Relaxed structures: R-3m NiCl2(0001) on I41/amd ScVO4(100)

4 cells of NiCl2(0001) on 1 of ScVO4(100), with [01-10] along [001]; the film is strained by +2.5% and −1.7% in the plane and −0.4% along its normal. The learned potential PET-MAD placed the film on the substrate, for up to three pairs of terminations. DFT then relaxed up to 6 Å on each side of the interface, with the rest of the substrate held and the rest of the film rigid, and the same atoms of each slab alone.

The interface (32 Cl, 16 Ni, 48 O, 12 Sc and 12 V atoms), relaxed in r2SCAN+rVV10:
120
Lattice="6.1175 0 0 0 6.7749 0 0 0 56" pbc="T T F"
O 4.899 3.384 7.231
O 5.814 6.774 7.234
O 3.472 1.291 8.333
O 1.122 2.09 8.331
O 1.123 4.68 8.327
O 3.473 5.478 8.329
V 6.099 3.385 8.378
V 4.614 6.772 8.381
Sc 3.128 3.385 8.553
Sc 1.468 6.772 8.551
O 5.047 3.386 9.761
O 5.665 6.769 9.764
O 2.638 3.387 10.549
O 1.953 6.771 10.55
Sc 4.611 3.388 11.825
Sc 6.102 6.774 11.827
V 3.06 0 11.852
O 4.147 1.305 11.851
O 0.444 2.082 11.851
V 1.531 3.386 11.851
O 0.441 4.69 11.853
O 4.147 5.47 11.855
O 1.966 0 13.149
O 2.622 3.387 13.149
O 5.681 0 13.919
O 5.025 3.387 13.919
Sc 1.529 0 15.227
V 4.588 0 15.227
O 3.495 1.309 15.227
O 1.093 2.079 15.227
V 0 3.387 15.227
Sc 3.059 3.387 15.227
O 1.093 4.696 15.227
O 3.495 5.466 15.227
O 5.681 0 16.536
O 5.025 3.387 16.536
O 1.966 0 17.306
O 2.622 3.387 17.306
Sc 0 0 18.615
V 3.059 0 18.615
O 4.152 1.309 18.615
O 0.436 2.079 18.615
V 1.529 3.387 18.615
Sc 4.588 3.387 18.615
O 0.436 4.696 18.615
O 4.152 5.466 18.615
O 1.966 0 19.924
O 2.622 3.387 19.924
O 5.681 0 20.694
O 5.025 3.387 20.694
Sc 1.54 0.001 22.012
V 4.587 0.002 21.992
O 3.502 1.31 21.988
O 1.081 2.081 21.992
Sc 3.043 3.389 22.017
V 6.114 3.389 21.995
O 1.083 4.696 21.988
O 3.502 5.468 21.987
O 5.693 0 23.295
O 5.006 3.392 23.298
O 2.585 3.393 24.069
O 1.994 6.774 24.064
Sc 0.051 0.002 25.303
Sc 4.534 3.392 25.311
V 3.034 0.004 25.448
O 4.174 1.302 25.492
O 0.402 2.095 25.505
V 1.548 3.39 25.454
O 0.402 4.685 25.508
O 4.178 5.483 25.5
O 1.836 0.006 26.597
O 2.74 3.391 26.609
Cl 4.599 0.007 29.091
Cl 1.528 1.708 29.132
Cl 4.617 3.394 29.107
Cl 1.528 5.079 29.132
Ni 0.515 0.006 30.433
Ni 3.567 1.702 30.42
Ni 3.567 5.087 30.42
Ni 0.517 3.393 30.453
Cl 2.551 0.007 31.742
Cl 5.593 1.694 31.747
Cl 2.559 3.394 31.75
Cl 5.593 5.093 31.747
Cl 0.524 0.007 34.806
Cl 3.583 1.7 34.806
Cl 0.524 3.394 34.806
Cl 3.583 5.088 34.806
Ni 2.564 0.007 36.119
Ni 5.622 1.7 36.119
Ni 2.564 3.394 36.119
Ni 5.622 5.088 36.119
Cl 4.603 0.007 37.432
Cl 1.544 1.7 37.432
Cl 4.603 3.394 37.432
Cl 1.544 5.088 37.432
Cl 2.564 0.007 40.479
Cl 5.622 1.7 40.479
Cl 2.564 3.394 40.479
Cl 5.622 5.088 40.479
Ni 4.603 0.007 41.792
Ni 1.544 1.7 41.792
Ni 4.603 3.394 41.792
Ni 1.544 5.088 41.792
Cl 0.524 0.007 43.106
Cl 3.583 1.7 43.106
Cl 0.524 3.394 43.106
Cl 3.583 5.088 43.106
Cl 4.603 0.007 46.153
Cl 1.544 1.7 46.153
Cl 4.603 3.394 46.153
Cl 1.544 5.088 46.153
Ni 0.524 0.007 47.466
Ni 3.583 1.7 47.466
Ni 0.524 3.394 47.466
Ni 3.583 5.088 47.466
Cl 2.564 0.007 48.779
Cl 5.622 1.7 48.779
Cl 2.564 3.394 48.779
Cl 5.622 5.088 48.779

The strained slab of R-3m NiCl2(0001) alone (32 Cl and 16 Ni atoms), relaxed in r2SCAN+rVV10:
48
Lattice="6.1175 0 0 0 6.7749 0 0 0 33.6" pbc="T T F"
Cl 4.589 0.007 6.977
Cl 1.531 1.7 6.977
Cl 4.589 3.394 6.977
Cl 1.531 5.088 6.977
Ni 0.511 0.007 8.29
Ni 3.57 1.7 8.29
Ni 0.511 3.394 8.29
Ni 3.57 5.088 8.29
Cl 2.55 0.007 9.603
Cl 5.609 1.7 9.603
Cl 2.55 3.394 9.603
Cl 5.609 5.088 9.603
Cl 0.511 0.007 12.65
Cl 3.57 1.7 12.65
Cl 0.511 3.394 12.65
Cl 3.57 5.088 12.65
Ni 2.55 0.007 13.963
Ni 5.609 1.7 13.963
Ni 2.55 3.394 13.963
Ni 5.609 5.088 13.963
Cl 4.589 0.007 15.276
Cl 1.531 1.7 15.276
Cl 4.589 3.394 15.276
Cl 1.531 5.088 15.276
Cl 2.55 0.007 18.324
Cl 5.609 1.7 18.324
Cl 2.55 3.394 18.324
Cl 5.609 5.088 18.324
Ni 4.589 0.007 19.637
Ni 1.531 1.7 19.637
Ni 4.589 3.394 19.637
Ni 1.531 5.088 19.637
Cl 0.511 0.007 20.95
Cl 3.57 1.7 20.95
Cl 0.511 3.394 20.95
Cl 3.57 5.088 20.95
Cl 4.589 0.007 23.997
Cl 1.531 1.7 23.997
Cl 4.589 3.394 23.997
Cl 1.531 5.088 23.997
Ni 0.511 0.007 25.31
Ni 3.57 1.7 25.31
Ni 0.511 3.394 25.31
Ni 3.57 5.088 25.31
Cl 2.55 0.007 26.623
Cl 5.609 1.7 26.623
Cl 2.55 3.394 26.623
Cl 5.609 5.088 26.623
